Relaxed structures from a DFT study of gaseous FeI(CO)3; name: tricarbonyliodoiron

They can include metastable forms and fragments. An ion may have rearranged or come apart. Learned potentials proposed many of the starting structures.

The neutral form of FeI(CO)3 (3 C, 1 Fe, 1 I and 3 O atoms, doublet), relaxed in ωB97X-D3(BJ):
8
pbc="F F F"
Fe -0.086 0.037 -0.172
I -1.188 0.51 -2.397
C 1.197 -0.897 -1.141
O 1.971 -1.462 -1.739
C -1.47 1.015 0.591
O -2.315 1.612 1.045
C 0.697 -0.301 1.406
O 1.193 -0.514 2.407

The cation of FeI(CO)3 (3 C, 1 Fe, 1 I and 3 O atoms, charge +1, quintet), relaxed in ωB97X-D3(BJ):
8
pbc="F F F"
Fe -0.151 0.092 -0.343
I -1.816 -1.068 -1.663
C 1.784 -0.159 -1.234
O 2.721 -0.382 -1.795
C -0.996 1.864 0.525
O -1.564 2.739 0.919
C 0.014 -1.174 1.376
O 0.007 -1.911 2.215

The anion of FeI(CO)3 (3 C, 1 Fe, 1 I and 3 O atoms, charge -1, triplet), relaxed in ωB97X-D3(BJ):
8
pbc="F F F"
Fe 0.008 -0.489 0.27
I 0.058 -2.733 1.503
C -0.982 0.877 0.966
O -1.595 1.764 1.371
C 1.582 0.399 0.019
O 2.555 0.988 -0.16
C -0.619 -0.441 -1.443
O -1.006 -0.366 -2.525
